Relaxed structures from a DFT study of CH3CH2C(O)CCHCHC adsorbed on Co(0001)

They can include metastable forms and reference structures, such as a clean host or a free molecule. Learned potentials proposed many of the starting structures, and made any amorphous part.

A slab (C7Co64H7O, net moment 101.9 μB), relaxed in rev-vdW-DF2 with the first 32 atoms held:
79
Lattice="9.913 0 0 -4.9565 8.5849 0 0 0 25" pbc="T T F"
Co 0 1.431 6
Co 2.478 1.431 6
Co 4.957 1.431 6
Co 7.435 1.431 6
Co -1.239 3.577 6
Co 1.239 3.577 6
Co 3.717 3.577 6
Co 6.196 3.577 6
Co -2.478 5.723 6
Co 0 5.723 6
Co 2.478 5.723 6
Co 4.957 5.723 6
Co -3.717 7.87 6
Co -1.239 7.87 6
Co 1.239 7.87 6
Co 3.717 7.87 6
Co 1.239 0.715 8.001
Co 3.717 0.715 8.001
Co 6.196 0.715 8.001
Co 8.674 0.715 8.001
Co 0 2.862 8.001
Co 2.478 2.862 8.001
Co 4.957 2.862 8.001
Co 7.435 2.862 8.001
Co -1.239 5.008 8.001
Co 1.239 5.008 8.001
Co 3.717 5.008 8.001
Co 6.196 5.008 8.001
Co -2.478 7.154 8.001
Co 0 7.154 8.001
Co 2.478 7.154 8.001
Co 4.957 7.154 8.001
Co -0.004 1.435 10.034
Co 2.482 1.423 10.035
Co 4.952 1.433 10.031
Co 7.438 1.448 10.043
Co 1.24 3.556 10.034
Co 3.713 3.58 10.023
Co 6.209 3.571 10.047
Co -2.488 5.724 10.005
Co 0.021 5.731 10.048
Co 2.48 5.716 10.021
Co 4.945 5.719 10.035
Co -3.72 7.875 10.029
Co -1.225 7.857 10.045
Co 1.219 7.868 10.04
Co 3.717 7.862 10.018
Co -1.23 3.583 10.067
Co 8.672 0.673 11.942
Co 1.245 0.716 11.967
Co 3.728 0.712 11.98
Co 6.188 0.744 11.957
Co 0.031 2.802 12.038
Co 2.499 2.83 11.969
Co 4.955 2.871 11.957
Co 3.752 4.993 12.046
Co 6.169 5.025 11.954
Co -1.303 5.109 11.971
Co -2.497 7.18 11.955
Co 2.463 7.212 11.971
Co 4.971 7.16 11.965
Co 7.428 2.854 12.062
Co 1.241 4.918 12.064
Co 0.003 7.187 12.135
C 2.539 5.752 13.181
C 0.042 5.399 13.495
O -1.151 3.313 13.578
C -1.082 4.62 13.956
C 1.961 6.741 14.026
C 0.522 6.625 14.118
H 5.974 4.788 14.371
H 2.526 7.397 14.695
H -0.029 7.157 14.901
H 6.62 3.32 15.145
C 6.599 4.417 15.206
C -1.912 5.013 15.152
H -1.968 6.112 15.191
H -1.343 4.693 16.046
H 6.095 4.707 16.14

A slab (C7Co64H7O, net moment 101.6 μB), relaxed in rev-vdW-DF2 with the first 32 atoms held:
79
Lattice="9.913 0 0 -4.9565 8.5849 0 0 0 25" pbc="T T F"
Co 0 1.431 6
Co 2.478 1.431 6
Co 4.957 1.431 6
Co 7.435 1.431 6
Co -1.239 3.577 6
Co 1.239 3.577 6
Co 3.717 3.577 6
Co 6.196 3.577 6
Co -2.478 5.723 6
Co 0 5.723 6
Co 2.478 5.723 6
Co 4.957 5.723 6
Co -3.717 7.87 6
Co -1.239 7.87 6
Co 1.239 7.87 6
Co 3.717 7.87 6
Co 1.239 0.715 8.001
Co 3.717 0.715 8.001
Co 6.196 0.715 8.001
Co 8.674 0.715 8.001
Co 0 2.862 8.001
Co 2.478 2.862 8.001
Co 4.957 2.862 8.001
Co 7.435 2.862 8.001
Co -1.239 5.008 8.001
Co 1.239 5.008 8.001
Co 3.717 5.008 8.001
Co 6.196 5.008 8.001
Co -2.478 7.154 8.001
Co 0 7.154 8.001
Co 2.478 7.154 8.001
Co 4.957 7.154 8.001
Co -0.014 1.442 10.043
Co 4.948 1.42 10.044
Co 7.45 1.409 10.041
Co -1.231 3.578 10.024
Co 1.26 3.582 10.033
Co 3.72 3.567 10.033
Co 6.207 3.576 10.021
Co -2.465 5.709 10.036
Co 0.003 5.711 10.027
Co 2.487 5.727 10.033
Co 4.959 5.714 10.026
Co -3.708 7.857 10
Co -1.233 7.878 10.047
Co 1.242 7.858 10.032
Co 3.726 7.884 10.044
Co 2.478 1.43 10.062
Co 4.998 2.877 11.944
Co 1.189 0.612 11.956
Co 6.178 0.69 11.956
Co 7.394 2.811 11.976
Co 2.518 2.913 12.032
Co 1.262 5.038 11.967
Co 3.717 5.008 11.965
Co 6.185 5.015 11.965
Co -2.475 7.119 11.95
Co -0.007 7.142 11.966
Co 4.951 7.122 11.952
Co 2.48 7.165 11.98
Co 3.733 0.708 12.066
Co 8.652 0.701 12.133
Co 0.083 2.904 12.063
Co -1.244 5.042 12.059
C -1.289 3.602 13.181
C 0.281 1.629 13.497
O 2.685 1.633 13.562
C 1.517 1.026 13.926
C 8.063 2.6 14.024
C 8.897 1.422 14.122
H 7.21 2.754 14.692
H -2.481 7.945 14.833
H 8.723 0.678 14.908
C 1.638 0.044 15.058
H -4.23 8.012 15.106
H 2.807 1.36 16.342
C 1.887 0.762 16.392
H 1.054 1.438 16.637
H 1.99 0.034 17.209

A slab (C7Co64H7O, net moment 101.9 μB), relaxed in rev-vdW-DF2 with the first 32 atoms held:
79
Lattice="9.913 0 0 -4.9565 8.5849 0 0 0 25" pbc="T T F"
Co 0 1.431 6
Co 2.478 1.431 6
Co 4.957 1.431 6
Co 7.435 1.431 6
Co -1.239 3.577 6
Co 1.239 3.577 6
Co 3.717 3.577 6
Co 6.196 3.577 6
Co -2.478 5.723 6
Co 0 5.723 6
Co 2.478 5.723 6
Co 4.957 5.723 6
Co -3.717 7.87 6
Co -1.239 7.87 6
Co 1.239 7.87 6
Co 3.717 7.87 6
Co 1.239 0.715 8.001
Co 3.717 0.715 8.001
Co 6.196 0.715 8.001
Co 8.674 0.715 8.001
Co 0 2.862 8.001
Co 2.478 2.862 8.001
Co 4.957 2.862 8.001
Co 7.435 2.862 8.001
Co -1.239 5.008 8.001
Co 1.239 5.008 8.001
Co 3.717 5.008 8.001
Co 6.196 5.008 8.001
Co -2.478 7.154 8.001
Co 0 7.154 8.001
Co 2.478 7.154 8.001
Co 4.957 7.154 8.001
Co -0.013 1.42 10.043
Co 2.485 1.436 10.018
Co 4.955 1.443 10.036
Co 7.447 1.422 10.047
Co -1.243 3.579 10.031
Co 1.231 3.595 10.04
Co 3.725 3.579 10.021
Co 6.191 3.579 10.023
Co -2.469 5.724 10.035
Co 0.018 5.717 10.045
Co 2.482 5.702 10.048
Co 4.975 5.733 10.034
Co -3.722 7.871 10.034
Co -1.245 7.87 10.029
Co 1.234 7.878 10.005
Co 3.717 7.859 10.067
Co 1.276 0.738 11.942
Co 3.72 0.7 11.966
Co 6.168 0.73 11.954
Co 2.421 2.846 11.971
Co 4.987 2.839 12.047
Co -0.028 2.854 11.957
Co 7.426 2.858 11.957
Co -1.23 5 11.98
Co 6.234 5.006 11.969
Co -2.476 7.149 11.967
Co -0.031 7.158 11.955
Co 2.359 7.159 11.972
Co 5.024 7.157 12.037
Co 8.678 0.725 12.062
Co 1.213 4.989 12.135
Co 3.797 5.051 12.064
C 3.722 3.51 13.182
C 2.782 5.851 13.495
O 3.994 7.925 13.577
C 2.577 3.517 14.026
C 2.897 7.213 13.957
C 1.96 4.822 14.118
H 6.297 1.027 14.38
H 2.291 2.7 14.695
H 1.223 5.035 14.901
C 6.926 0.663 15.215
H 7.891 1.187 15.158
H 1.162 7.239 15.193
C 2.144 7.735 15.154
H 2.704 7.394 16.047
H 6.424 0.954 16.149

A slab (C7Co64H7O, net moment 102.1 μB), relaxed in rev-vdW-DF2 with the first 32 atoms held:
79
Lattice="9.913 0 0 -4.9565 8.5849 0 0 0 25" pbc="T T F"
Co 0 1.431 6
Co 2.478 1.431 6
Co 4.957 1.431 6
Co 7.435 1.431 6
Co -1.239 3.577 6
Co 1.239 3.577 6
Co 3.717 3.577 6
Co 6.196 3.577 6
Co -2.478 5.723 6
Co 0 5.723 6
Co 2.478 5.723 6
Co 4.957 5.723 6
Co -3.717 7.87 6
Co -1.239 7.87 6
Co 1.239 7.87 6
Co 3.717 7.87 6
Co 1.239 0.715 8.001
Co 3.717 0.715 8.001
Co 6.196 0.715 8.001
Co 8.674 0.715 8.001
Co 0 2.862 8.001
Co 2.478 2.862 8.001
Co 4.957 2.862 8.001
Co 7.435 2.862 8.001
Co -1.239 5.008 8.001
Co 1.239 5.008 8.001
Co 3.717 5.008 8.001
Co 6.196 5.008 8.001
Co -2.478 7.154 8.001
Co 0 7.154 8.001
Co 2.478 7.154 8.001
Co 4.957 7.154 8.001
Co 4.966 1.429 10.028
Co 2.484 1.45 10.043
Co -1.234 3.566 10.029
Co 3.704 3.57 10.048
Co 6.188 3.569 10.025
Co -2.478 5.713 10.021
Co 0.003 5.714 10.03
Co 2.48 5.724 10.024
Co 4.957 5.72 10.024
Co -3.712 7.871 10.018
Co -1.226 7.854 10.016
Co 1.236 7.867 10.025
Co 3.724 7.883 10.045
Co 0.016 1.418 10.082
Co 7.449 1.42 10.051
Co 1.24 3.562 10.059
Co 7.396 2.896 11.941
Co 3.692 0.629 11.997
Co 6.237 0.684 12.029
Co -0.042 2.927 12.023
Co 4.939 2.919 12.007
Co -1.243 5.013 11.959
Co 1.243 5.034 11.968
Co 3.706 5.047 11.96
Co 6.187 5.015 11.96
Co -2.464 7.103 11.956
Co 0.007 7.125 11.969
Co 4.968 7.146 11.958
Co 2.482 7.174 11.955
Co 1.35 0.605 12.072
Co 8.656 0.733 12.072
Co 2.45 2.949 12.093
C 4.98 1.385 13.144
C 2.051 1.689 13.544
O -0.375 1.73 13.593
C 0.796 1.149 13.984
C 4.459 2.33 14.055
C 3.032 2.411 14.258
H 4.768 7.053 14.406
H 5.107 2.862 14.761
H 3.597 8.24 15.035
H 2.684 3.008 15.111
C 0.73 0.272 15.209
C 4.589 7.798 15.205
H -3.238 8.393 15.347
H 0.574 0.957 16.067
H 4.57 7.255 16.161

A slab (C7Co64H7O, net moment 101.6 μB), relaxed in rev-vdW-DF2 with the first 32 atoms held:
79
Lattice="9.913 0 0 -4.9565 8.5849 0 0 0 25" pbc="T T F"
Co 0 1.431 6
Co 2.478 1.431 6
Co 4.957 1.431 6
Co 7.435 1.431 6
Co -1.239 3.577 6
Co 1.239 3.577 6
Co 3.717 3.577 6
Co 6.196 3.577 6
Co -2.478 5.723 6
Co 0 5.723 6
Co 2.478 5.723 6
Co 4.957 5.723 6
Co -3.717 7.87 6
Co -1.239 7.87 6
Co 1.239 7.87 6
Co 3.717 7.87 6
Co 1.239 0.715 8.001
Co 3.717 0.715 8.001
Co 6.196 0.715 8.001
Co 8.674 0.715 8.001
Co 0 2.862 8.001
Co 2.478 2.862 8.001
Co 4.957 2.862 8.001
Co 7.435 2.862 8.001
Co -1.239 5.008 8.001
Co 1.239 5.008 8.001
Co 3.717 5.008 8.001
Co 6.196 5.008 8.001
Co -2.478 7.154 8.001
Co 0 7.154 8.001
Co 2.478 7.154 8.001
Co 4.957 7.154 8.001
Co 0.01 1.415 10.021
Co 2.478 1.432 10.045
Co 4.966 1.425 10.02
Co 7.449 1.434 10.027
Co -1.243 3.571 10.042
Co 3.724 3.585 9.997
Co -2.479 5.716 10.042
Co 0.024 5.714 10.031
Co 2.476 5.706 10.048
Co 4.978 5.721 10.049
Co -3.712 7.868 10.013
Co -1.235 7.862 10.019
Co 1.253 7.869 10.03
Co 3.721 7.855 10.022
Co 1.221 3.584 10.059
Co 6.205 3.577 10.057
Co 4.921 2.838 11.934
Co 3.733 0.702 11.967
Co 6.198 0.722 11.961
Co 8.659 0.698 11.957
Co 7.391 2.823 12.043
Co 2.528 2.906 11.981
Co 3.746 5.023 11.958
Co -1.185 5.098 11.967
Co 2.477 7.149 11.973
Co -2.482 7.19 11.951
Co 0.015 7.193 11.953
Co 4.958 7.174 11.962
Co 1.242 0.708 12.052
Co -0.055 2.791 12.096
Co 1.265 5.034 12.124
Co 6.188 5.005 12.055
C 1.328 2.098 13.226
C -0.19 4.106 13.502
O 7.33 4.117 13.585
C 1.922 3.102 14.037
C -1.417 4.684 13.979
C 1.123 4.309 14.104
H -2.73 7.225 14.356
H 2.771 2.938 14.708
H 1.323 5.062 14.875
C -1.485 5.62 15.158
H 6.267 5.942 15.182
H -0.566 6.227 15.177
C -2.714 6.521 15.21
H -1.458 4.984 16.065
H -2.705 7.129 16.127
